Relaxed point defects in RuOsSi4 (Cmce)

Each is one defect in a periodic cell, named by the atoms that it adds and removes. Nearby atoms may have rearranged, and its site needn't be the most stable one. Unless it was free, the lattice is the bulk crystal's, which may come from another functional.

One interstitial Si atom (Os12Ru12Si49, charge +2), loosely relaxed in r2SCAN:
73
Lattice="10.1423 0 0 5.0711 -4.0461 -8.1977 0 8.0922 -8.1977" pbc="T T T"
Ru 13.029 4.058 -16.359
Si 8.845 4.475 -14.511
Si 11.437 4.466 -14.514
Si 6.347 4.49 -14.114
Si 13.903 4.47 -14.098
Os 10.127 2.54 -13.773
Si 6.342 2.273 -12.731
Si 13.901 2.259 -12.733
Ru 13.018 0.017 -12.272
Ru 7.222 0.057 -12.293
Ru 12.303 4.041 -12.257
Ru 7.942 4.07 -12.286
Si 8.828 1.819 -11.816
Si 11.424 1.798 -11.801
Si 3.748 5.82 -11.814
Si 6.357 5.847 -11.792
Os 5.046 1.536 -10.763
Os 10.099 5.541 -10.765
Si 8.801 -0.411 -10.409
Si 11.429 -0.402 -10.427
Si 3.76 3.615 -10.414
Si 6.355 3.616 -10.439
Si 6.372 -0.4 -10.008
Si 13.901 -0.405 -9.996
Si 8.816 3.61 -10.003
Si 11.419 3.616 -10.009
Os 15.173 -2.538 -9.665
Os 10.13 1.532 -9.67
Os 5.08 5.546 -9.654
Si 11.477 -2.231 -8.613
Si 3.754 1.807 -8.625
Si 6.346 1.817 -8.616
Si 1.289 5.823 -8.608
Si 8.814 5.843 -8.631
Si 8.953 -2.148 -8.487
Ru 7.238 -4.019 -8.22
Ru 2.879 4.061 -8.167
Ru 7.223 4.055 -8.165
Ru 12.309 0.012 -8.145
Ru 7.949 0.053 -8.122
Si 13.892 -1.784 -7.691
Si 6.319 -1.738 -7.664
Si 8.816 2.269 -7.719
Si 11.418 2.272 -7.718
Si 3.768 6.286 -7.696
Si 6.374 6.297 -7.689
Os 5.047 2.538 -6.656
Os 10.141 6.595 -6.686
Os 10.169 -1.492 -6.609
Si 3.756 0.449 -6.304
Si 6.341 0.451 -6.303
Si 1.269 4.496 -6.34
Si 8.818 4.501 -6.338
Si 8.824 0.445 -5.887
Si 11.422 0.464 -5.905
Si 3.756 4.489 -5.907
Si 6.349 4.481 -5.909
Os 10.088 2.56 -5.603
Os 5.029 -1.507 -5.547
Si 8.816 -1.784 -4.525
Si 11.435 -1.809 -4.505
Si 3.787 2.312 -4.542
Si 6.357 2.266 -4.519
Ru 7.226 0.006 -4.051
Ru 2.877 0.047 -3.99
Si 1.177 1.91 -3.741
Si 8.781 1.818 -3.608
Os 5.088 1.515 -2.544
Si 1.162 -0.574 -2.239
Si 8.799 -0.424 -2.228
Si 2.495 1.387 -1.994
Si 3.877 -0.564 -1.785
Si 6.379 -0.421 -1.787

One interstitial Si atom (Os12Ru12Si49, charge +4), loosely relaxed in r2SCAN:
73
Lattice="10.1423 0 0 5.0711 -4.0461 -8.1977 0 8.0922 -8.1977" pbc="T T T"
Si 8.907 4.488 -14.55
Si 11.421 4.493 -14.55
Si 6.515 4.428 -13.985
Si 13.81 4.422 -13.973
Os 10.163 2.542 -13.793
Si 6.413 2.24 -12.709
Si 13.912 2.242 -12.717
Ru 7.274 0.008 -12.293
Ru 13.053 0.019 -12.305
Ru 8.021 4.066 -12.275
Ru 12.301 4.056 -12.26
Si 8.874 1.807 -11.834
Si 11.452 1.807 -11.825
Si 3.787 5.861 -11.828
Si 6.397 5.861 -11.821
Os 5.092 1.556 -10.79
Os 10.167 5.611 -10.784
Si 8.88 -0.39 -10.471
Si 11.448 -0.389 -10.48
Si 3.791 3.652 -10.438
Si 6.394 3.653 -10.449
Si 6.401 -0.357 -10.059
Si 13.926 -0.362 -10.058
Si 8.878 3.632 -10.026
Si 11.451 3.636 -10.022
Os 5.096 -2.485 -9.724
Os 10.165 1.55 -9.696
Os 5.093 5.595 -9.71
Si 8.896 -2.212 -8.684
Si 11.425 -2.21 -8.682
Si 3.782 1.837 -8.661
Si 6.399 1.838 -8.66
Si 1.334 5.83 -8.679
Si 8.847 5.826 -8.685
Ru 7.293 -4.024 -8.198
Ru 13.033 -4.021 -8.2
Ru 12.302 0.046 -8.215
Ru 8.023 0.055 -8.216
Ru 2.919 4.083 -8.194
Ru 7.266 4.077 -8.193
Si 6.542 -1.639 -7.773
Si 13.787 -1.643 -7.782
Si 5.091 -3.479 -7.657
Si 8.869 2.284 -7.735
Si 11.459 2.285 -7.732
Si 3.815 6.298 -7.73
Si 6.371 6.301 -7.727
Os 10.161 -1.5 -6.707
Os 5.09 2.532 -6.702
Os 0.017 6.573 -6.681
Si 3.796 0.458 -6.362
Si 6.385 0.462 -6.359
Si 1.334 4.462 -6.351
Si 8.849 4.457 -6.351
Si 11.451 0.447 -5.955
Si 8.873 0.446 -5.944
Si 3.804 4.482 -5.931
Si 6.379 4.484 -5.94
Os 5.089 -1.615 -5.703
Os 10.163 2.541 -5.596
Si 8.87 -1.774 -4.573
Si 11.457 -1.775 -4.567
Si 3.798 2.271 -4.57
Si 6.385 2.272 -4.562
Ru 2.929 0.007 -4.132
Ru 7.255 -0.001 -4.117
Si 1.348 1.817 -3.668
Si 8.838 1.819 -3.675
Os 5.092 1.544 -2.611
Si 1.336 -0.409 -2.318
Si 8.851 -0.415 -2.306
Si 3.815 -0.4 -1.864
Si 6.368 -0.396 -1.862

One interstitial Si atom (Os12Ru12Si49, charge -2), loosely relaxed in r2SCAN:
73
Lattice="10.1423 0 0 5.0711 -4.0461 -8.1977 0 8.0922 -8.1977" pbc="T T T"
Si 5.091 4.041 -16.374
Ru 12.85 3.922 -16.233
Si 8.826 4.495 -14.565
Si 11.35 4.465 -14.467
Si 6.331 4.424 -14.23
Si 13.83 4.465 -14.016
Os 10.087 2.501 -13.776
Si 6.292 2.277 -12.752
Si 13.793 2.228 -12.658
Ru 7.267 0.055 -12.311
Ru 7.938 4.053 -12.321
Ru 12.25 4.059 -12.207
Si 8.825 1.824 -11.827
Si 11.407 1.796 -11.807
Si 6.37 5.843 -11.846
Si 3.767 5.854 -11.837
Os 5.044 1.546 -10.781
Os 10.144 5.617 -10.768
Si 8.889 -0.385 -10.46
Si 6.345 3.629 -10.476
Si 11.471 -0.411 -10.435
Si 3.741 3.636 -10.422
Si 6.458 -0.307 -10.051
Si 13.979 -0.426 -10.021
Si 8.827 3.639 -10.05
Si 11.402 3.67 -9.987
Os 5.33 -2.411 -9.806
Os 10.161 1.556 -9.687
Os 5.065 5.554 -9.728
Si 8.958 -2.143 -8.681
Si 3.754 1.817 -8.656
Si 11.48 -2.257 -8.6
Si 6.357 1.797 -8.647
Si 8.727 5.774 -8.647
Si 1.25 5.943 -8.575
Ru 12.356 0 -8.208
Ru 8.021 0.075 -8.168
Ru 7.192 3.987 -8.219
Ru 2.855 4.067 -8.175
Si 13.961 -1.88 -7.81
Si 3.742 6.318 -7.782
Si 6.496 -1.719 -7.73
Si 11.458 2.245 -7.726
Si 8.856 2.264 -7.736
Si 6.266 6.206 -7.703
Os 10.154 -1.495 -6.656
Os 5.051 2.506 -6.697
Os 9.875 6.451 -6.56
Si 3.811 0.392 -6.396
Si 1.232 4.481 -6.358
Si 6.384 0.422 -6.337
Si 8.751 4.356 -6.328
Si 11.474 0.425 -5.959
Si 8.868 0.428 -5.908
Si 6.325 4.444 -5.923
Si 3.742 4.471 -5.946
Os 5.069 -1.556 -5.616
Os 10.169 2.507 -5.596
Si 6.388 2.234 -4.558
Si 3.807 2.264 -4.575
Si 8.844 -1.785 -4.54
Si 11.447 -1.792 -4.547
Ru 2.965 0.003 -4.174
Ru 7.272 0.003 -4.069
Ru 7.946 3.998 -4.066
Si 1.416 1.827 -3.716
Si 8.916 1.775 -3.627
Os 5.132 1.559 -2.608
Si 1.39 -0.41 -2.362
Si 8.877 -0.366 -2.154
Si 3.87 -0.406 -1.919
Si 6.392 -0.434 -1.819
Ru 2.385 0.139 -0.152

One interstitial Si atom (Os12Ru12Si49, charge -4), loosely relaxed in r2SCAN:
73
Lattice="10.1423 0 0 5.0711 -4.0461 -8.1977 0 8.0922 -8.1977" pbc="T T T"
Ru 13.018 4.032 -16.379
Si 8.853 4.452 -14.548
Si 11.427 4.461 -14.541
Si 6.368 4.48 -14.149
Si 13.91 4.473 -14.133
Os 10.142 2.5 -13.804
Si 6.383 2.258 -12.76
Si 13.906 2.258 -12.76
Ru 12.3 4.038 -12.291
Ru 7.982 4.053 -12.304
Si 8.841 1.796 -11.848
Si 11.444 1.793 -11.841
Si 3.757 5.834 -11.836
Si 6.375 5.835 -11.836
Os 5.077 1.593 -10.86
Os 10.141 5.59 -10.79
Si 8.888 -0.434 -10.485
Si 11.401 -0.434 -10.486
Si 6.372 3.622 -10.465
Si 3.771 3.615 -10.448
Si 8.856 3.631 -10.054
Si 6.49 -0.373 -10.028
Si 13.795 -0.381 -10.028
Si 11.429 3.639 -10.047
Os 5.079 -2.524 -9.709
Os 10.141 1.569 -9.734
Os 5.075 5.564 -9.699
Si 8.87 -2.27 -8.682
Si 11.421 -2.267 -8.678
Si 6.553 1.782 -8.67
Si 1.298 5.852 -8.658
Si 8.838 5.852 -8.66
Si 3.569 1.774 -8.646
Si 5.073 0.028 -8.188
Ru 8.257 0.002 -8.202
Ru 12.025 -0.002 -8.193
Ru 2.869 4.067 -8.209
Ru 7.265 4.062 -8.215
Ru 2.199 8.073 -8.186
Si 6.554 -1.766 -7.761
Si 13.747 -1.771 -7.742
Si 8.863 2.267 -7.716
Si 11.41 2.27 -7.712
Si 3.77 6.286 -7.738
Si 6.373 6.288 -7.737
Os 10.141 -1.569 -6.661
Os 5.061 2.513 -6.695
Os 10.135 6.575 -6.697
Si 3.64 0.37 -6.361
Si 6.497 0.378 -6.358
Si 1.298 4.488 -6.355
Si 8.84 4.485 -6.354
Si 3.778 4.44 -5.957
Si 6.356 4.443 -5.964
Si 8.884 0.433 -5.909
Si 11.392 0.433 -5.91
Os 10.136 2.546 -5.567
Os 5.062 -1.593 -5.539
Si 8.838 -1.795 -4.555
Si 3.759 2.224 -4.588
Si 6.376 2.228 -4.59
Si 11.441 -1.797 -4.548
Ru 2.868 0.004 -4.074
Ru 7.268 -0.013 -4.067
Ru 2.2 4.041 -4.123
Ru 7.943 4.058 -4.129
Si 1.31 1.821 -3.609
Si 8.835 1.817 -3.607
Os 5.074 1.5 -2.632
Si 1.292 -0.398 -2.242
Si 8.854 -0.401 -2.235
Si 3.77 -0.442 -1.843
Si 6.371 -0.438 -1.843

One interstitial Si atom (Os12Ru12Si49, charge -1, atomic moments summing to 0.6 μB), loosely relaxed in r2SCAN:
73
Lattice="10.1423 0 0 5.0711 -4.0461 -8.1977 0 8.0922 -8.1977" pbc="T T T"
Ru 12.866 3.934 -16.245
Si 8.832 4.49 -14.561
Si 11.354 4.466 -14.471
Si 6.364 4.426 -14.193
Si 13.828 4.467 -14.019
Os 10.092 2.507 -13.771
Si 13.807 2.236 -12.664
Si 6.312 2.271 -12.742
Ru 7.267 0.044 -12.309
Ru 7.953 4.054 -12.304
Ru 12.255 4.063 -12.212
Si 8.828 1.817 -11.824
Si 11.411 1.798 -11.806
Si 3.774 5.848 -11.835
Si 6.373 5.842 -11.842
Os 5.052 1.546 -10.781
Os 10.14 5.619 -10.755
Si 8.885 -0.395 -10.462
Si 6.351 3.631 -10.468
Si 11.464 -0.413 -10.441
Si 3.748 3.636 -10.42
Si 6.45 -0.317 -10.053
Si 13.972 -0.419 -10.027
Si 8.834 3.632 -10.041
Si 11.406 3.661 -9.988
Os 5.302 -2.422 -9.807
Os 10.153 1.545 -9.686
Os 5.071 5.56 -9.722
Si 8.945 -2.158 -8.682
Si 3.758 1.816 -8.654
Si 6.363 1.798 -8.651
Si 11.469 -2.255 -8.606
Si 8.733 5.783 -8.646
Si 1.278 5.91 -8.57
Si 5.076 -4.042 -8.188
Ru 12.35 0.003 -8.21
Ru 8.015 0.059 -8.174
Ru 7.2 3.999 -8.208
Ru 2.865 4.057 -8.172
Si 13.935 -1.851 -7.813
Si 3.748 6.314 -7.775
Si 6.482 -1.725 -7.735
Si 11.457 2.243 -7.727
Si 8.852 2.26 -7.731
Si 6.272 6.217 -7.699
Os 10.144 -1.502 -6.659
Os 5.062 2.513 -6.696
Os 9.912 6.478 -6.572
Si 3.808 0.397 -6.394
Si 1.243 4.477 -6.354
Si 6.38 0.426 -6.342
Si 8.764 4.374 -6.329
Si 11.467 0.423 -5.962
Si 8.864 0.427 -5.913
Si 3.75 4.471 -5.941
Si 6.33 4.453 -5.92
Os 5.074 -1.56 -5.627
Os 10.163 2.511 -5.599
Si 6.387 2.241 -4.558
Si 3.804 2.26 -4.576
Si 8.841 -1.784 -4.54
Si 11.441 -1.789 -4.547
Ru 2.96 -0.004 -4.17
Ru 7.26 0.004 -4.079
Ru 7.948 4.013 -4.072
Si 1.407 1.821 -3.717
Si 8.902 1.786 -3.638
Os 5.124 1.551 -2.611
Si 1.387 -0.409 -2.363
Si 8.85 -0.367 -2.189
Si 3.862 -0.408 -1.911
Si 6.384 -0.431 -1.82
Ru 2.351 0.124 -0.137

Ru in place of one Si atom (Os12Ru13Si47, charge +2, atomic moments summing to 1.8 μB), relaxed in r2SCAN:
72
Lattice="10.1423 0 0 5.0711 -4.0461 -8.1977 0 8.0922 -8.1977" pbc="T T T"
Si 11.473 4.448 -14.563
Ru 8.818 4.493 -14.602
Si 6.345 4.474 -14.136
Si 13.922 4.458 -14.133
Os 10.13 2.518 -13.778
Si 13.913 2.243 -12.764
Si 6.356 2.237 -12.747
Ru 7.965 4.039 -12.27
Ru 12.32 4.036 -12.292
Si 8.839 1.774 -11.828
Si 11.451 1.785 -11.832
Si 3.771 5.837 -11.845
Si 6.367 5.839 -11.815
Os 5.062 1.525 -10.793
Os 10.139 5.575 -10.791
Si 8.848 -0.411 -10.461
Si 11.44 -0.414 -10.465
Si 3.774 3.623 -10.449
Si 6.358 3.61 -10.447
Si 6.362 -0.415 -10.045
Si 13.921 -0.424 -10.045
Si 8.842 3.628 -10.022
Si 11.436 3.633 -10.04
Os 5.074 -2.518 -9.7
Os 10.14 1.535 -9.711
Os 5.078 5.573 -9.701
Si 8.837 -2.229 -8.717
Si 11.465 -2.237 -8.67
Si 3.769 1.798 -8.657
Si 6.367 1.792 -8.656
Si 1.288 5.833 -8.669
Si 8.84 5.84 -8.66
Ru 13.041 -4.037 -8.202
Ru 7.97 0.009 -8.207
Ru 12.321 -0.002 -8.198
Ru 7.246 4.037 -8.195
Ru 2.898 4.058 -8.198
Ru 2.156 8.073 -8.213
Si 3.795 6.272 -7.753
Si 6.376 -1.79 -7.743
Si 13.914 -1.795 -7.74
Si 8.843 2.249 -7.738
Si 11.446 2.25 -7.739
Si 6.399 6.284 -7.748
Os 10.139 -1.541 -6.695
Os 5.075 2.511 -6.695
Os 10.135 6.566 -6.703
Si 3.783 0.408 -6.36
Si 6.371 0.414 -6.359
Si 1.29 4.467 -6.361
Si 8.85 4.455 -6.358
Si 8.855 0.429 -5.942
Si 11.441 0.424 -5.948
Si 3.778 4.438 -5.93
Si 6.365 4.461 -5.943
Os 5.078 -1.539 -5.601
Os 10.144 2.514 -5.605
Si 3.773 2.243 -4.571
Si 6.379 2.241 -4.559
Si 8.834 -1.788 -4.537
Si 11.455 -1.798 -4.549
Ru 2.894 0.001 -4.106
Ru 7.258 -0.012 -4.098
Ru 2.181 4.04 -4.096
Ru 7.963 4.05 -4.108
Si 1.304 1.797 -3.639
Si 8.844 1.802 -3.642
Os 5.074 1.527 -2.602
Si 1.293 -0.419 -2.269
Si 8.849 -0.411 -2.252
Si 3.788 -0.43 -1.871
Si 6.373 -0.411 -1.844

Ru in place of one Si atom (Os12Ru13Si47, charge -4, atomic moments summing to 1.8 μB), loosely relaxed in r2SCAN:
72
Lattice="10.1423 0 0 5.0711 -4.0461 -8.1977 0 8.0922 -8.1977" pbc="T T T"
Ru 8.892 4.46 -14.736
Si 11.351 4.457 -14.585
Si 6.506 4.454 -14.2
Si 13.929 4.467 -14.151
Os 10.204 2.384 -13.73
Si 13.922 2.252 -12.764
Si 6.36 2.252 -12.749
Ru 12.353 4.047 -12.286
Ru 7.891 3.985 -12.184
Si 6.37 5.824 -11.852
Si 3.783 5.862 -11.856
Si 8.855 1.786 -11.822
Si 11.479 1.777 -11.821
Os 5.069 1.523 -10.788
Os 10.127 5.555 -10.831
Si 11.462 -0.417 -10.457
Si 3.78 3.645 -10.452
Si 8.866 -0.437 -10.429
Si 6.355 3.631 -10.431
Si 11.435 3.639 -10.057
Si 6.369 -0.421 -10.04
Si 13.934 -0.424 -10.045
Si 8.847 3.606 -10.032
Os 10.177 1.521 -9.678
Os 5.063 5.591 -9.696
Si 3.785 1.824 -8.665
Si 6.382 1.792 -8.662
Si 1.265 5.833 -8.704
Si 8.831 5.832 -8.679
Si 8.899 -2.329 -8.554
Si 11.467 -2.225 -8.636
Ru 7.978 0.005 -8.217
Ru 12.372 0.032 -8.214
Ru 7.253 4.024 -8.182
Ru 2.901 4.078 -8.199
Si 6.4 -1.846 -7.762
Si 13.926 -1.804 -7.759
Si 8.856 2.24 -7.732
Si 11.473 2.277 -7.743
Si 6.358 6.291 -7.719
Si 3.768 6.394 -7.743
Os 10.296 -1.352 -6.685
Os 5.092 2.506 -6.7
Os 10.111 6.553 -6.704
Si 3.809 0.42 -6.37
Si 6.391 0.396 -6.382
Si 1.306 4.498 -6.358
Si 8.851 4.469 -6.359
Si 8.877 0.409 -5.921
Si 11.495 0.503 -5.945
Si 6.39 4.44 -5.926
Si 3.796 4.465 -5.944
Os 5.07 -1.524 -5.63
Os 10.161 2.549 -5.604
Si 8.826 -1.92 -4.73
Si 11.46 -1.792 -4.578
Si 6.389 2.23 -4.553
Si 3.794 2.259 -4.563
Ru 2.921 0.029 -4.123
Ru 7.24 -0.025 -4.124
Ru 2.186 4.029 -4.089
Ru 7.997 4.031 -4.102
Si 8.841 1.781 -3.668
Si 1.305 1.803 -3.641
Os 5.091 1.538 -2.592
Si 1.248 -0.441 -2.355
Si 8.831 -0.449 -2.299
Si 6.359 -0.427 -1.855
Si 3.734 -0.396 -1.845
Os 10.108 1.528 -1.549
Ru 1.998 -0.048 -0.187
Ru 7.959 -0.004 -0.025

Ru in place of one Si atom (Os12Ru13Si47, charge +3, atomic moments summing to 0.9 μB), relaxed in r2SCAN:
72
Lattice="10.1423 0 0 5.0711 -4.0461 -8.1977 0 8.0922 -8.1977" pbc="T T T"
Si 11.477 4.438 -14.566
Ru 8.828 4.487 -14.619
Si 6.339 4.481 -14.136
Si 13.924 4.458 -14.137
Os 10.141 2.513 -13.779
Si 13.917 2.242 -12.773
Si 6.359 2.228 -12.747
Ru 7.988 4.04 -12.303
Ru 12.321 4.035 -12.3
Si 3.775 5.835 -11.856
Si 8.851 1.772 -11.834
Si 11.464 1.781 -11.839
Si 6.377 5.837 -11.83
Os 5.069 1.527 -10.8
Os 10.137 5.567 -10.797
Si 8.857 -0.412 -10.47
Si 11.448 -0.414 -10.477
Si 3.779 3.624 -10.459
Si 6.366 3.61 -10.459
Si 6.367 -0.418 -10.055
Si 13.929 -0.424 -10.053
Si 8.849 3.621 -10.028
Si 11.445 3.632 -10.047
Os 5.082 -2.522 -9.703
Os 10.151 1.535 -9.719
Os 5.085 5.575 -9.712
Si 8.842 -2.229 -8.737
Si 11.472 -2.228 -8.688
Si 3.775 1.799 -8.666
Si 6.371 1.791 -8.662
Si 1.292 5.833 -8.676
Si 8.843 5.842 -8.664
Ru 13.038 -4.03 -8.207
Ru 7.977 0.007 -8.218
Ru 12.326 -0.001 -8.206
Ru 7.253 4.037 -8.206
Ru 2.906 4.066 -8.207
Ru 2.175 8.072 -8.205
Si 6.383 -1.784 -7.754
Si 6.409 6.281 -7.756
Si 13.921 -1.793 -7.747
Si 8.851 2.25 -7.749
Si 11.452 2.25 -7.743
Si 3.822 6.26 -7.746
Os 10.132 -1.552 -6.709
Os 5.082 2.511 -6.704
Os 10.15 6.572 -6.713
Si 3.788 0.411 -6.369
Si 6.378 0.418 -6.37
Si 1.299 4.464 -6.371
Si 8.861 4.456 -6.367
Si 8.866 0.44 -5.956
Si 11.446 0.417 -5.957
Si 6.376 4.458 -5.95
Si 3.787 4.432 -5.933
Os 5.081 -1.538 -5.61
Os 10.153 2.513 -5.614
Si 11.463 -1.8 -4.559
Si 3.779 2.241 -4.582
Si 6.388 2.24 -4.57
Si 8.851 -1.782 -4.54
Ru 2.898 -0.003 -4.114
Ru 7.27 -0.016 -4.115
Ru 2.188 4.043 -4.101
Ru 7.974 4.047 -4.117
Si 8.856 1.802 -3.651
Si 1.313 1.795 -3.647
Os 5.082 1.524 -2.614
Si 1.299 -0.418 -2.275
Si 8.853 -0.41 -2.258
Si 3.798 -0.43 -1.887
Si 6.38 -0.411 -1.857

Ru in place of one Si atom (Os12Ru13Si47, charge +1, atomic moments summing to 2.7 μB), relaxed in r2SCAN:
72
Lattice="10.1423 0 0 5.0711 -4.0461 -8.1977 0 8.0922 -8.1977" pbc="T T T"
Si 11.467 4.449 -14.579
Ru 8.841 4.451 -14.586
Si 6.353 4.493 -14.136
Si 13.922 4.463 -14.137
Os 10.181 2.478 -13.801
Si 13.913 2.241 -12.766
Si 6.355 2.244 -12.74
Ru 12.322 4.03 -12.295
Ru 7.915 4.065 -12.244
Si 8.844 1.807 -11.848
Si 11.451 1.775 -11.833
Si 3.764 5.84 -11.845
Si 6.352 5.856 -11.823
Os 5.06 1.52 -10.791
Os 10.131 5.572 -10.793
Si 8.851 -0.406 -10.459
Si 11.441 -0.416 -10.463
Si 3.771 3.622 -10.452
Si 6.349 3.61 -10.441
Si 6.366 -0.415 -10.044
Si 13.921 -0.427 -10.042
Si 8.842 3.616 -10.03
Si 11.434 3.633 -10.045
Os 5.075 -2.52 -9.702
Os 10.151 1.533 -9.706
Os 5.074 5.57 -9.705
Si 8.85 -2.236 -8.686
Si 11.461 -2.236 -8.662
Si 3.767 1.798 -8.659
Si 6.368 1.789 -8.656
Si 1.284 5.831 -8.671
Si 8.838 5.837 -8.662
Ru 7.97 0.007 -8.204
Ru 12.323 -0.001 -8.199
Ru 7.252 4.028 -8.197
Ru 2.898 4.059 -8.198
Ru 2.144 8.066 -8.21
Si 3.803 6.281 -7.768
Si 6.403 6.278 -7.753
Si 6.373 -1.794 -7.74
Si 13.913 -1.796 -7.741
Si 8.848 2.244 -7.74
Si 11.448 2.252 -7.738
Os 10.164 -1.52 -6.683
Os 5.072 2.508 -6.699
Os 10.134 6.568 -6.702
Si 3.776 0.415 -6.359
Si 6.368 0.416 -6.359
Si 1.294 4.473 -6.359
Si 8.855 4.456 -6.36
Si 8.853 0.424 -5.933
Si 11.444 0.431 -5.944
Si 3.786 4.434 -5.931
Si 6.379 4.444 -5.946
Os 5.058 -1.523 -5.602
Os 10.148 2.518 -5.604
Si 8.816 -1.794 -4.565
Si 3.773 2.247 -4.566
Si 6.376 2.243 -4.557
Si 11.45 -1.799 -4.546
Ru 2.892 0.006 -4.099
Ru 7.244 0.001 -4.098
Ru 2.182 4.042 -4.096
Ru 7.97 4.044 -4.106
Si 1.304 1.8 -3.635
Si 8.846 1.799 -3.645
Os 5.073 1.528 -2.597
Si 1.289 -0.423 -2.27
Si 8.845 -0.413 -2.261
Si 3.781 -0.424 -1.86
Si 6.369 -0.412 -1.843
Ru 7.972 0.007 -0.012

Ru in place of one Si atom (Os12Ru13Si47, charge -1, atomic moments summing to 0.7 μB), loosely relaxed in r2SCAN:
72
Lattice="10.1423 0 0 5.0711 -4.0461 -8.1977 0 8.0922 -8.1977" pbc="T T T"
Si 8.939 4.368 -14.615
Si 11.438 4.475 -14.566
Si 6.194 4.416 -14.174
Si 13.864 4.472 -14.134
Os 10.157 2.494 -13.801
Si 13.891 2.244 -12.758
Si 6.352 2.252 -12.76
Ru 7.252 0.018 -12.284
Ru 12.3 4.036 -12.281
Ru 7.922 4.09 -12.329
Si 8.83 1.819 -11.85
Si 11.437 1.787 -11.832
Si 3.729 5.848 -11.793
Si 6.32 5.84 -11.821
Os 5.073 1.535 -10.799
Os 10.15 5.565 -10.774
Si 11.441 -0.417 -10.471
Si 3.768 3.62 -10.452
Si 6.352 3.628 -10.468
Si 8.845 -0.414 -10.449
Si 8.838 3.632 -10.064
Si 6.358 -0.445 -9.977
Si 13.925 -0.411 -10.033
Si 11.434 3.628 -10.031
Os 10.145 1.54 -9.716
Os 5.061 5.571 -9.69
Si 11.467 -2.233 -8.668
Si 3.768 1.799 -8.67
Si 6.375 1.779 -8.657
Si 8.83 5.836 -8.671
Si 1.298 5.869 -8.653
Si 8.801 -2.218 -8.645
Ru 12.328 0.017 -8.21
Ru 8.025 0.052 -8.194
Ru 7.24 4.035 -8.215
Ru 2.888 4.056 -8.2
Ru 2.236 8.073 -8.194
Si 14.031 -1.781 -7.753
Si 8.849 2.263 -7.751
Si 3.769 6.277 -7.758
Si 11.447 2.254 -7.744
Si 6.381 6.284 -7.744
Os 10.22 -1.478 -6.713
Os 5.056 2.514 -6.709
Os 10.093 6.538 -6.704
Si 6.314 0.338 -6.433
Si 3.77 0.4 -6.362
Si 1.29 4.476 -6.36
Si 8.832 4.45 -6.365
Ru 7.55 -1.904 -6.246
Si 6.364 4.445 -5.953
Si 8.88 0.472 -5.947
Si 11.46 0.455 -5.943
Si 3.773 4.449 -5.934
Os 10.158 2.542 -5.607
Os 4.943 -1.535 -5.525
Si 6.373 2.219 -4.597
Si 3.766 2.254 -4.564
Si 8.962 -1.752 -4.475
Si 11.471 -1.789 -4.55
Ru 2.875 0.021 -4.082
Ru 7.241 -0.012 -4.138
Ru 7.96 4.045 -4.116
Si 8.845 1.808 -3.656
Si 1.299 1.817 -3.627
Os 5.091 1.537 -2.615
Si 8.845 -0.421 -2.255
Si 1.298 -0.383 -2.234
Si 6.359 -0.411 -1.853
Si 3.788 -0.393 -1.832
Os 10.085 1.525 -1.576
Ru 7.949 -0.006 -0.012

Ru in place of one Si atom (Os12Ru13Si47, charge -3, atomic moments summing to 2.6 μB), loosely relaxed in r2SCAN:
72
Lattice="10.1423 0 0 5.0711 -4.0461 -8.1977 0 8.0922 -8.1977" pbc="T T T"
Ru 8.862 4.506 -14.716
Si 11.374 4.458 -14.564
Si 6.488 4.448 -14.187
Si 13.933 4.462 -14.149
Os 10.185 2.403 -13.724
Si 6.362 2.245 -12.755
Si 13.922 2.253 -12.765
Ru 12.353 4.047 -12.284
Ru 7.916 3.969 -12.196
Si 3.786 5.855 -11.855
Si 8.855 1.772 -11.814
Si 11.475 1.783 -11.816
Si 6.377 5.815 -11.844
Os 5.067 1.524 -10.791
Os 10.138 5.561 -10.827
Si 11.459 -0.418 -10.461
Si 8.863 -0.425 -10.443
Si 3.784 3.642 -10.449
Si 6.362 3.628 -10.435
Si 11.437 3.64 -10.051
Si 6.364 -0.417 -10.042
Si 13.931 -0.425 -10.049
Si 8.851 3.614 -10.029
Os 15.186 -2.517 -9.743
Os 10.173 1.521 -9.68
Os 5.067 5.589 -9.69
Si 11.464 -2.235 -8.65
Si 3.782 1.817 -8.665
Si 6.378 1.797 -8.664
Si 1.275 5.839 -8.701
Si 8.835 5.834 -8.68
Si 8.863 -2.265 -8.616
Ru 7.976 0.015 -8.218
Ru 12.365 0.021 -8.216
Ru 7.253 4.029 -8.184
Ru 2.902 4.073 -8.196
Si 6.396 -1.838 -7.76
Si 13.924 -1.808 -7.757
Si 8.854 2.245 -7.734
Si 11.471 2.27 -7.742
Si 6.365 6.287 -7.715
Si 3.763 6.366 -7.727
Os 10.268 -1.38 -6.698
Os 5.09 2.507 -6.7
Os 10.119 6.553 -6.71
Si 3.808 0.413 -6.372
Si 6.388 0.398 -6.38
Si 1.304 4.49 -6.36
Si 8.852 4.468 -6.36
Si 11.487 0.488 -5.95
Si 8.875 0.41 -5.925
Si 6.383 4.447 -5.931
Si 3.791 4.459 -5.938
Os 5.079 -1.532 -5.626
Os 10.156 2.542 -5.606
Si 8.833 -1.909 -4.7
Si 11.461 -1.79 -4.577
Si 6.389 2.229 -4.558
Si 3.79 2.255 -4.569
Ru 2.919 0.023 -4.125
Ru 7.248 -0.031 -4.122
Ru 2.183 4.026 -4.09
Ru 7.988 4.037 -4.107
Si 8.84 1.783 -3.665
Si 1.304 1.799 -3.644
Os 5.088 1.536 -2.602
Si 1.26 -0.436 -2.345
Si 8.838 -0.446 -2.292
Si 3.754 -0.409 -1.859
Si 6.364 -0.426 -1.856
Ru 2.043 -0.034 -0.175
Ru 7.959 -0.005 -0.02
